Relaxed structures: Pmmn TaNi3(010) on P6/mmm LaZn5(11-21)

5 cells of TaNi3(010) on 2 of LaZn5(11-21), with [201] along [1-100]; the film is strained by +2.4% and −3.4% in the plane and +0.7% along its normal. The learned potential PET-MAD placed the film on the substrate, for up to three pairs of terminations. DFT then relaxed up to 6 Å on each side of the interface, with the rest of the substrate held and the rest of the film rigid, and the same atoms of each slab alone.

The interface (12 La, 75 Ni, 25 Ta and 60 Zn atoms), relaxed in r2SCAN+rVV10:
172
Lattice="6.4195 6.8255 0 -7.2571 6.8255 0 0 0 38.4" pbc="T T F"
Zn -1.719 3.65 6.895
Zn -4.181 8.309 6.9
Zn 2.658 8.309 6.9
Zn -2.138 10.476 6.895
La 0.441 6.009 7
La 0.022 12.834 7
Zn 0.629 2.509 7.064
Zn -2.895 6.038 7.065
Zn 3.943 6.038 7.065
Zn 0.21 9.334 7.064
Zn 2.797 3.796 8.033
Zn 2.378 10.622 8.033
Zn -1.86 5.005 9.244
Zn -5.537 8.37 9.243
La -2.126 8.428 9.212
Zn 1.302 8.37 9.243
La 4.712 8.428 9.212
Zn -2.278 11.831 9.244
Zn 0.475 3.886 9.288
Zn -4.276 6.107 9.286
Zn 2.562 6.107 9.286
Zn 0.056 10.712 9.288
Zn 0.218 6.223 10.386
Zn -0.201 13.048 10.386
Zn 0.425 1.75 11.492
La -4.242 3.989 11.509
Zn -0.854 4.008 11.508
La 2.597 3.989 11.509
Zn -2.143 6.288 11.495
Zn 4.696 6.288 11.495
Zn -4.475 7.427 11.508
Zn 2.364 7.427 11.508
Zn 0.007 8.575 11.492
Zn -1.273 10.834 11.508
Zn -1.93 1.816 12.61
Zn -2.349 8.641 12.61
Zn 0.209 3.019 13.746
Zn -2.14 4.156 13.746
La -6.838 6.432 13.746
Zn -3.419 6.432 13.746
La 0 6.432 13.746
Zn 3.419 6.432 13.746
Zn -4.699 8.707 13.746
Zn 2.14 8.707 13.746
Zn -0.209 9.844 13.746
Zn -2.559 10.982 13.746
Zn 2.311 4.243 14.853
Zn 1.929 11.039 14.895
La -2.526 8.871 15.939
Zn -0.443 11.154 15.916
Zn -0.105 4.282 15.959
Zn 4.425 5.486 15.988
Zn -4.667 6.598 16.047
Zn 2.108 6.68 15.967
Zn 1.206 2.03 16.066
La 4.332 8.74 16.059
Zn 0.783 8.876 16.062
Zn -2.421 5.229 16.172
Zn -0.296 6.732 16.953
Zn -7.034 6.657 17.138
Zn -1.842 11.212 18.006
La 1.987 4.529 18.122
Zn -2.75 6.779 18.135
Zn 2.146 7.863 18.302
La 1.447 11.224 18.342
Zn -4.919 7.9 18.365
Zn -2.038 3.626 18.587
Zn 4.495 6.62 18.621
Zn -0.436 8.79 18.64
Zn 0.02 1.715 18.881
Zn -3.011 9.39 19.139
Zn -0.826 5.66 19.181
Ni -6.089 6.472 20.076
Ni 4.346 8.509 20.089
Ni 2.031 2.853 20.214
Ni 3.702 4.877 20.204
Ni -3.403 5.769 20.234
Ni 0.665 7.138 20.206
Ni 1.926 9.212 20.216
Ni -1.082 11.183 20.222
Ni -0.347 3.604 20.332
Ni -1.894 7.653 20.312
Ni 2.824 7.095 21.307
Ni 0.355 1.648 21.442
Ta -2.715 3.723 21.45
Ta 5.344 6.439 21.383
Ta -4.31 7.749 21.433
Ni 1.172 11.329 21.356
Ta 1.346 5.049 21.471
Ni -1.162 5.732 21.53
Ta -0.269 9.182 21.475
Ni -2.828 9.822 21.488
Ni 2.161 2.972 22.727
Ni 3.632 4.981 22.709
Ni -3.479 5.73 22.747
Ni -6.061 6.366 22.685
Ni 0.562 7.1 22.724
Ni -2.008 7.716 22.749
Ni 4.537 8.457 22.657
Ni 2.021 9.089 22.698
Ni -1.085 11.197 22.729
Ni -0.397 3.616 22.773
Ta 2.847 7.018 23.925
Ta 1.22 11.115 23.937
Ta 0.425 1.547 23.969
Ni -2.67 3.575 23.977
Ni 1.368 4.939 23.977
Ta -1.168 5.647 24.003
Ni 5.359 6.317 23.952
Ni -4.303 7.674 23.973
Ni -0.258 9.042 23.989
Ta -2.798 9.738 23.988
Ni 2.16 2.99 25.243
Ni 3.632 5.001 25.244
Ni -3.481 5.721 25.245
Ni -6.03 6.355 25.241
Ni 0.562 7.091 25.243
Ni 4.556 8.447 25.226
Ni 2.013 9.091 25.235
Ni -1.072 11.189 25.243
Ni -0.388 3.623 25.269
Ni -2.009 7.723 25.262
Ni 0.42 1.674 26.513
Ta -2.687 3.7 26.512
Ta 1.333 5.065 26.512
Ni -1.199 5.769 26.513
Ta 5.352 6.43 26.512
Ni 2.821 7.134 26.513
Ta -4.306 7.795 26.512
Ta -0.286 9.16 26.512
Ni -2.818 9.864 26.513
Ni 1.201 11.229 26.513
Ni 2.163 2.999 27.776
Ni -0.387 3.633 27.78
Ni 3.632 4.998 27.78
Ni -3.476 5.729 27.776
Ni -6.026 6.363 27.78
Ni 0.544 7.094 27.776
Ni -2.006 7.728 27.78
Ni 4.563 8.459 27.776
Ni 2.013 9.093 27.78
Ni -1.075 11.189 27.776
Ta 0.441 1.56 29.079
Ni -2.67 3.593 29.055
Ni 1.35 4.958 29.055
Ta -1.178 5.655 29.079
Ni 5.369 6.324 29.055
Ta 2.842 7.02 29.079
Ni -4.288 7.689 29.055
Ni -0.269 9.054 29.055
Ta -2.797 9.751 29.079
Ta 1.223 11.116 29.079
Ni 2.159 3.018 30.335
Ni -3.479 5.748 30.335
Ni 0.54 7.114 30.335
Ni 4.559 8.479 30.335
Ni -1.079 11.209 30.335
Ni -0.373 3.616 30.357
Ni 3.646 4.981 30.357
Ni -6.012 6.346 30.357
Ni -1.993 7.712 30.357
Ni 2.027 9.077 30.357
Ta -2.696 3.75 31.441
Ta 1.324 5.115 31.441
Ta 5.343 6.48 31.441
Ta -4.315 7.846 31.441
Ta -0.295 9.211 31.441
Ni 0.443 1.639 31.551
Ni -1.176 5.735 31.551
Ni 2.844 7.1 31.551
Ni -2.795 9.83 31.551
Ni 1.225 11.195 31.551

The strained slab of Pmmn TaNi3(010) alone (75 Ni and 25 Ta atoms), relaxed in r2SCAN+rVV10:
100
Lattice="6.4195 6.8255 0 -7.2571 6.8255 0 0 0 25.6" pbc="T T F"
Ni 2.162 3.033 7.15
Ni -3.476 5.764 7.15
Ni 0.543 7.129 7.15
Ni 4.562 8.494 7.15
Ni -1.076 11.224 7.15
Ni -0.36 3.642 7.194
Ni 3.659 5.007 7.195
Ni -5.999 6.372 7.194
Ni -1.979 7.737 7.194
Ni 2.04 9.102 7.194
Ni 0.423 1.664 8.217
Ni -1.196 5.76 8.217
Ni 2.824 7.125 8.217
Ni -2.815 9.855 8.217
Ni 1.205 11.22 8.217
Ta -2.685 3.715 8.352
Ta 1.334 5.08 8.352
Ta 5.353 6.445 8.352
Ta -4.304 7.81 8.352
Ta -0.285 9.176 8.352
Ni 2.155 2.999 9.618
Ni -0.386 3.617 9.617
Ni 3.633 4.982 9.617
Ni -3.483 5.73 9.618
Ni -6.024 6.347 9.617
Ni 0.536 7.095 9.618
Ni -2.005 7.712 9.617
Ni 4.555 8.46 9.618
Ni 2.014 9.077 9.617
Ni -1.083 11.19 9.618
Ta 0.441 1.541 10.834
Ta -1.179 5.636 10.834
Ta 2.841 7.001 10.834
Ta -2.797 9.731 10.834
Ta 1.222 11.096 10.834
Ni -2.673 3.582 10.86
Ni 1.347 4.947 10.86
Ni 5.366 6.313 10.86
Ni -4.292 7.678 10.86
Ni -0.272 9.043 10.861
Ni 2.159 2.985 12.118
Ni -0.391 3.616 12.126
Ni 3.629 4.981 12.126
Ni -3.479 5.716 12.118
Ni -6.029 6.346 12.126
Ni 0.54 7.081 12.118
Ni -2.01 7.711 12.126
Ni 4.56 8.446 12.118
Ni 2.01 9.076 12.126
Ni -1.079 11.176 12.118
Ni 0.419 1.664 13.391
Ta -2.687 3.69 13.39
Ta 1.332 5.055 13.39
Ni -1.2 5.759 13.391
Ta 5.351 6.42 13.39
Ni 2.82 7.125 13.391
Ta -4.306 7.785 13.39
Ta -0.287 9.15 13.39
Ni -2.819 9.855 13.391
Ni 1.201 11.22 13.391
Ni 2.162 2.989 14.654
Ni -0.388 3.623 14.658
Ni 3.631 4.989 14.658
Ni -3.476 5.72 14.654
Ni -6.026 6.354 14.658
Ni 0.543 7.085 14.654
Ni -2.007 7.719 14.658
Ni 4.562 8.45 14.654
Ni 2.012 9.084 14.658
Ni -1.076 11.18 14.654
Ni -2.67 3.584 15.933
Ni 1.349 4.949 15.933
Ni 5.368 6.314 15.933
Ni -4.289 7.679 15.933
Ni -0.27 9.044 15.933
Ta 0.441 1.55 15.957
Ta -1.179 5.646 15.957
Ta 2.841 7.011 15.957
Ta -2.797 9.741 15.957
Ta 1.222 11.106 15.957
Ni 2.158 3.009 17.213
Ni -0.374 3.607 17.235
Ni 3.645 4.972 17.235
Ni -3.48 5.739 17.213
Ni -6.013 6.337 17.235
Ni 0.539 7.104 17.213
Ni -1.993 7.702 17.235
Ni 4.559 8.469 17.213
Ni 2.026 9.067 17.235
Ni -1.08 11.199 17.213
Ta -2.696 3.741 18.319
Ta 1.323 5.106 18.319
Ta 5.342 6.471 18.319
Ta -4.315 7.836 18.319
Ta -0.296 9.201 18.319
Ni 0.443 1.63 18.429
Ni -1.176 5.725 18.429
Ni 2.843 7.09 18.429
Ni -2.795 9.82 18.429
Ni 1.224 11.186 18.429

The interface (12 La, 75 Ni, 25 Ta and 60 Zn atoms), relaxed in r2SCAN+rVV10:
172
Lattice="6.4195 6.8255 0 -7.2571 6.8255 0 0 0 38.4" pbc="T T F"
Zn 2.89 3.696 6.738
Zn 2.472 10.522 6.738
Zn 0.421 3.9 7.396
Zn -4.29 6.157 7.394
Zn 2.548 6.157 7.394
La -2.113 8.412 7.409
La 4.726 8.412 7.409
Zn 0.002 10.726 7.396
Zn -1.899 4.93 7.466
Zn -5.471 8.405 7.468
Zn 1.367 8.405 7.468
Zn -2.318 11.756 7.466
Zn 0.221 6.219 8.529
Zn -0.198 13.044 8.529
Zn 0.418 1.73 9.701
Zn -0.865 3.982 9.713
Zn -2.121 6.297 9.703
Zn 4.717 6.297 9.703
Zn -4.45 7.439 9.714
Zn 2.389 7.439 9.714
Zn -0.001 8.556 9.701
Zn -1.284 10.808 9.713
La -4.295 4.04 9.774
La 2.544 4.04 9.774
Zn -1.923 1.808 10.831
Zn -2.342 8.633 10.831
Zn 0.209 3.019 11.962
Zn -2.14 4.156 11.962
La -6.838 6.432 11.962
Zn -3.419 6.432 11.962
La 0 6.432 11.962
Zn 3.419 6.432 11.962
Zn -4.699 8.707 11.962
Zn 2.14 8.707 11.962
Zn -0.209 9.844 11.962
Zn -2.559 10.982 11.962
Zn -4.489 4.222 13.098
Zn 2.349 4.222 13.098
Zn -0.49 11.114 14.145
Zn 1.205 2.017 14.214
Zn -0.074 4.295 14.189
Zn 4.435 5.456 14.248
Zn -4.729 6.591 14.2
La -2.534 8.81 14.225
Zn 0.787 8.836 14.216
La 4.28 8.814 14.204
Zn -2.377 5.46 14.289
Zn 2.104 6.539 14.253
Zn -0.685 13.434 15.271
Zn -0.222 6.608 15.388
Zn 2.011 8.049 16.313
La 1.679 11.164 16.333
La 2.03 4.26 16.429
Zn -4.816 7.99 16.351
Zn -1.648 11.242 16.446
Zn -1.301 4.412 16.541
Zn -0.116 1.964 16.661
Zn 4.283 6.685 16.713
Zn -2.527 6.649 16.815
Zn -0.453 8.768 16.835
Zn -2.906 9.356 17.41
Zn -2.502 2.364 17.631
La -6.281 6.33 18.422
Zn 4.085 4.989 18.682
La 0.944 6.331 18.665
Zn -0.369 3.536 18.789
Zn 1.778 9.387 18.947
Zn -2.886 4.878 18.959
Zn -1.948 7.825 19.027
Zn -4.742 8.888 19.056
Zn -0.686 10.161 19.077
Zn 4.71 7.395 19.265
Ni -2.297 2.716 20.244
Ni 1.786 4.017 20.24
Ni 0.352 1.852 20.34
Ni -3.816 6.754 20.343
Ni -2.917 10.038 20.265
Ni 1.206 11.488 20.3
Ni -1.411 12.162 20.433
Ni -1.283 6.054 20.462
Ni 2.655 7.578 20.51
Ni 0.152 8.132 20.457
Ta 3.52 5.393 21.535
Ta -0.47 3.979 21.589
Ni -3.04 4.782 21.573
Ni 0.989 6.097 21.581
Ni 5.018 7.491 21.616
Ni -4.665 8.847 21.559
Ni -0.625 10.24 21.601
Ta -6.08 6.752 21.695
Ta -2.108 8.125 21.705
Ta 1.895 9.548 21.729
Ni 1.818 3.979 22.842
Ni -2.918 10.182 22.842
Ni 0.355 1.967 22.909
Ni -2.216 2.606 22.853
Ni -1.256 6.031 22.922
Ni -3.816 6.692 22.921
Ni 2.746 7.409 22.922
Ni 0.194 8.051 22.925
Ni 1.121 11.543 22.931
Ni -1.449 12.167 22.923
Ni -0.464 3.909 24.143
Ta -2.99 4.614 24.144
Ni 3.552 5.287 24.129
Ta 1.025 5.977 24.144
Ta -4.61 8.732 24.128
Ta -0.606 10.085 24.142
Ni -6.104 6.663 24.174
Ta 5.039 7.362 24.153
Ni -2.082 8.01 24.181
Ni 1.929 9.378 24.191
Ni 0.352 1.97 25.426
Ni -2.205 2.599 25.427
Ni 1.817 3.967 25.414
Ni -1.268 6.05 25.426
Ni -3.827 6.697 25.434
Ni 2.743 7.418 25.426
Ni 0.187 8.056 25.439
Ni -2.899 10.161 25.41
Ni 1.125 11.522 25.428
Ni -1.431 12.161 25.437
Ta -0.487 4.036 26.694
Ni -3.018 4.74 26.695
Ta 3.532 5.401 26.694
Ni 1.001 6.105 26.695
Ta -6.125 6.766 26.694
Ni 5.02 7.47 26.695
Ta -2.106 8.131 26.694
Ni -4.637 8.835 26.695
Ta 1.913 9.496 26.694
Ni -0.618 10.201 26.695
Ni 0.343 1.97 27.958
Ni -2.207 2.604 27.962
Ni 1.812 3.969 27.962
Ni -1.276 6.065 27.958
Ni -3.826 6.7 27.962
Ni 2.743 7.43 27.958
Ni 0.193 8.065 27.962
Ni -2.895 10.161 27.958
Ni 1.124 11.526 27.958
Ni -1.425 12.16 27.962
Ni -0.47 3.93 29.237
Ni 3.549 5.295 29.237
Ni -6.108 6.66 29.237
Ni -2.089 8.025 29.237
Ni 1.931 9.39 29.237
Ta -2.997 4.627 29.261
Ta 1.022 5.992 29.261
Ta 5.041 7.357 29.261
Ta -4.616 8.722 29.261
Ta -0.597 10.087 29.261
Ni 0.339 1.989 30.517
Ni -2.193 2.587 30.539
Ni 1.826 3.952 30.539
Ni -1.28 6.085 30.517
Ni -3.812 6.683 30.539
Ni 2.74 7.45 30.517
Ni 0.207 8.048 30.539
Ni -2.898 10.18 30.517
Ni 1.121 11.545 30.517
Ni -1.412 12.143 30.539
Ta -0.496 4.087 31.623
Ta 3.523 5.452 31.623
Ta -6.134 6.817 31.623
Ta -2.115 8.182 31.623
Ta 1.904 9.547 31.623
Ni -2.995 4.706 31.733
Ni 1.024 6.071 31.733
Ni 5.043 7.436 31.733
Ni -4.614 8.801 31.733
Ni -0.595 10.166 31.733

The interface (12 La, 75 Ni, 25 Ta and 60 Zn atoms), relaxed in r2SCAN+rVV10:
172
Lattice="6.4195 6.8255 0 -7.2571 6.8255 0 0 0 38.4" pbc="T T F"
Zn -1.719 3.65 6.558
Zn -4.181 8.309 6.563
Zn 2.658 8.309 6.563
Zn -2.138 10.476 6.558
Zn 0.629 2.509 6.727
Zn -2.895 6.038 6.728
La 0.441 6.009 6.663
Zn 3.943 6.038 6.728
Zn 0.21 9.334 6.727
La 0.022 12.834 6.663
Zn 2.797 3.796 7.696
Zn 2.378 10.622 7.696
Zn -1.86 5.005 8.907
Zn -4.276 6.107 8.949
Zn 2.562 6.107 8.949
Zn -5.537 8.37 8.906
La -2.126 8.428 8.875
Zn 1.302 8.37 8.906
La 4.712 8.428 8.875
Zn -2.278 11.831 8.907
Zn 0.475 3.886 8.951
Zn 0.056 10.712 8.951
Zn 0.218 6.223 10.049
Zn -0.201 13.048 10.049
Zn 0.425 1.75 11.155
La -4.242 3.989 11.172
Zn -0.854 4.008 11.171
La 2.597 3.989 11.172
Zn -2.143 6.288 11.158
Zn 4.696 6.288 11.158
Zn -4.475 7.427 11.171
Zn 2.364 7.427 11.171
Zn 0.007 8.575 11.155
Zn -1.273 10.834 11.171
Zn -1.93 1.816 12.273
Zn -2.349 8.641 12.273
Zn 0.209 3.019 13.409
Zn -2.14 4.156 13.409
La -6.838 6.432 13.409
Zn -3.419 6.432 13.409
La 0 6.432 13.409
Zn 3.419 6.432 13.409
Zn -4.699 8.707 13.409
Zn 2.14 8.707 13.409
Zn -0.209 9.844 13.409
Zn -2.559 10.982 13.409
Zn 2.336 4.222 14.468
Zn -4.431 4.21 14.627
Zn 1.256 2.028 15.635
Zn 4.53 5.516 15.577
Zn 2.131 6.543 15.611
La 4.273 8.803 15.636
Zn -4.671 6.565 15.71
Zn 0.837 8.839 15.75
La -2.471 8.926 15.749
Zn -0.33 11.143 15.65
Zn -0.019 4.281 15.758
Zn -2.363 5.417 15.8
Zn -0.206 6.62 16.748
Zn -7.196 6.794 16.66
La 2.499 4.247 17.724
Zn -1.563 11.582 17.808
Zn 0.051 2.528 17.941
Zn 2.084 7.359 17.925
Zn -2.379 6.994 18.031
Zn -5.266 7.576 17.975
La 1.593 11.203 18.13
Zn -1.506 4.547 18.319
Zn -0.287 8.6 18.421
Zn 4.212 8.793 18.683
Ni -0.129 0.344 19.233
Ni 0.671 4.484 19.541
Zn 4.26 5.918 19.484
Zn -3.9 8.601 19.542
Ni -2.037 10.059 19.505
Ni 2.001 8.852 19.693
Ni -3.355 5.89 19.785
Ni 2.988 3.987 20.648
Ni -5.355 6.713 20.63
Ta 0.949 2.291 20.666
Ni -1.101 5.426 20.706
Ta 2.012 6.456 20.744
Ni 0.025 9.453 20.719
Ni 4.144 7.963 20.836
Ta -0.806 11.862 20.792
Ta -2.906 3.67 20.899
Ta -1.795 7.777 20.867
Ni 1.299 11.226 21.938
Ni -0.246 0.483 21.962
Ni 0.87 4.595 22.011
Ni 4.249 5.735 22.009
Ni -4.091 8.486 21.98
Ni -2.205 10.083 21.996
Ni -0.981 2.987 22.125
Ni -3.3 6.028 22.115
Ni 2.002 8.72 22.085
Ni 0.122 7.123 22.156
Ta -5.425 6.672 23.236
Ni 1.017 2.288 23.265
Ni -3.193 3.704 23.328
Ta 2.94 3.933 23.251
Ta -1.234 5.318 23.299
Ni 2.119 6.414 23.29
Ni -2.095 7.83 23.316
Ta 4.074 8.024 23.322
Ta -0.114 9.452 23.273
Ni -0.987 11.895 23.273
Ni -4.1 8.477 24.546
Ni 1.212 11.226 24.549
Ni -0.226 0.504 24.552
Ni -0.999 3.015 24.591
Ni 0.894 4.604 24.552
Ni 4.28 5.734 24.559
Ni -3.305 5.985 24.587
Ni 0.105 7.128 24.595
Ni 2 8.708 24.581
Ni -2.197 10.076 24.553
Ta 1.1 2.318 25.834
Ta -3.087 3.683 25.834
Ni 3.074 3.929 25.835
Ni -1.113 5.295 25.835
Ta 2.216 6.413 25.834
Ni -5.299 6.66 25.835
Ta -1.971 7.778 25.834
Ni 4.191 8.025 25.835
Ni 0.004 9.39 25.835
Ta -0.854 11.873 25.834
Ni -0.225 0.513 27.095
Ni -1.016 3.02 27.1
Ni 0.891 4.608 27.095
Ni 4.287 5.75 27.1
Ni -3.295 5.973 27.095
Ni 0.1 7.115 27.1
Ni -4.087 8.48 27.1
Ni 2.008 8.704 27.095
Ni -2.179 10.069 27.095
Ni 1.217 11.211 27.1
Ni 0.995 2.331 28.378
Ni -3.192 3.696 28.378
Ta 2.955 3.946 28.39
Ta -1.232 5.311 28.39
Ni 2.112 6.426 28.378
Ta -5.418 6.676 28.39
Ni -2.075 7.791 28.378
Ta 4.072 8.041 28.39
Ta -0.115 9.406 28.39
Ni -0.959 11.886 28.378
Ni -0.265 0.524 29.578
Ni 0.851 4.619 29.578
Ni -3.336 5.984 29.578
Ni 1.968 8.714 29.578
Ni -2.219 10.08 29.578
Ni -1 3.007 29.66
Ni 4.303 5.737 29.66
Ni 0.116 7.102 29.66
Ni -4.071 8.468 29.66
Ni 1.233 11.198 29.66
Ta 1.131 2.285 30.844
Ta -3.056 3.65 30.844
Ta 2.247 6.38 30.844
Ta -1.939 7.745 30.844
Ta -0.823 11.84 30.844
Ni 3.016 3.949 30.947
Ni -1.171 5.314 30.947
Ni -5.357 6.679 30.947
Ni 4.133 8.044 30.947
Ni -0.054 9.409 30.947
Ni -0.302 0.456 31.906
Ni 0.814 4.551 31.906
Ni -3.373 5.916 31.906
Ni 1.931 8.646 31.906
Ni -2.256 10.011 31.906

The strained slab of Pmmn TaNi3(010) alone (75 Ni and 25 Ta atoms), relaxed in r2SCAN+rVV10:
100
Lattice="6.4195 6.8255 0 -7.2571 6.8255 0 0 0 25.6" pbc="T T F"
Ni -0.29 0.438 6.727
Ni 0.825 4.53 6.727
Ni -3.361 5.896 6.726
Ni 1.942 8.628 6.727
Ni -2.244 9.993 6.726
Ni 3.025 3.956 7.663
Ni -1.162 5.322 7.664
Ni -5.348 6.686 7.664
Ni 4.141 8.051 7.664
Ni -0.046 9.417 7.664
Ta 1.157 2.281 7.798
Ta -3.03 3.645 7.798
Ta 2.272 6.376 7.798
Ta -1.914 7.742 7.798
Ta -0.797 11.837 7.798
Ni -0.27 0.523 9.049
Ni -0.988 2.999 8.97
Ni 0.846 4.618 9.049
Ni 4.314 5.729 8.97
Ni -3.34 5.984 9.049
Ni 0.128 7.094 8.97
Ni -4.059 8.459 8.971
Ni 1.963 8.714 9.049
Ni -2.224 10.079 9.049
Ni 1.244 11.189 8.97
Ta 2.942 3.946 10.24
Ta -1.244 5.311 10.24
Ta -5.431 6.676 10.24
Ta 4.059 8.041 10.24
Ta -0.128 9.407 10.24
Ni 1 2.324 10.256
Ni -3.186 3.689 10.256
Ni 2.117 6.419 10.256
Ni -2.07 7.784 10.256
Ni -0.954 11.88 10.256
Ni -0.231 0.515 11.537
Ni -1.009 3.017 11.53
Ni 0.886 4.611 11.537
Ni 4.294 5.748 11.53
Ni -3.301 5.976 11.537
Ni 0.108 7.113 11.53
Ni -4.079 8.478 11.53
Ni 2.002 8.706 11.537
Ni -2.185 10.071 11.537
Ni 1.224 11.208 11.53
Ta 1.107 2.321 12.8
Ta -3.08 3.686 12.8
Ni 3.082 3.932 12.802
Ni -1.105 5.298 12.802
Ta 2.224 6.416 12.8
Ni -5.292 6.663 12.802
Ta -1.963 7.781 12.8
Ni 4.198 8.028 12.802
Ni 0.011 9.393 12.802
Ta -0.847 11.877 12.8
Ni -0.218 0.516 14.062
Ni -1.009 3.023 14.067
Ni 0.899 4.611 14.062
Ni 4.294 5.753 14.067
Ni -3.288 5.976 14.062
Ni 0.108 7.118 14.067
Ni -4.079 8.483 14.067
Ni 2.015 8.707 14.062
Ni -2.171 10.072 14.062
Ni 1.224 11.214 14.067
Ni 1.003 2.334 15.345
Ni -3.184 3.699 15.345
Ni 2.119 6.429 15.345
Ni -2.068 7.794 15.345
Ni -0.951 11.889 15.345
Ta 2.963 3.949 15.356
Ta -1.224 5.314 15.356
Ta -5.411 6.679 15.356
Ta 4.079 8.044 15.356
Ta -0.108 9.409 15.356
Ni -0.258 0.527 16.545
Ni 0.859 4.622 16.545
Ni -3.328 5.987 16.545
Ni 1.975 8.717 16.545
Ni -2.212 10.083 16.545
Ni -0.993 3.01 16.627
Ni 4.311 5.74 16.627
Ni 0.124 7.105 16.627
Ni -4.063 8.471 16.627
Ni 1.24 11.201 16.627
Ta 1.139 2.288 17.811
Ta -3.048 3.653 17.811
Ta 2.255 6.383 17.811
Ta -1.932 7.748 17.811
Ta -0.816 11.843 17.811
Ni 3.024 3.952 17.914
Ni -1.163 5.317 17.914
Ni -5.35 6.682 17.914
Ni 4.14 8.047 17.914
Ni -0.047 9.412 17.914
Ni -0.295 0.459 18.873
Ni 0.822 4.554 18.873
Ni -3.365 5.919 18.873
Ni 1.938 8.649 18.873
Ni -2.249 10.014 18.873
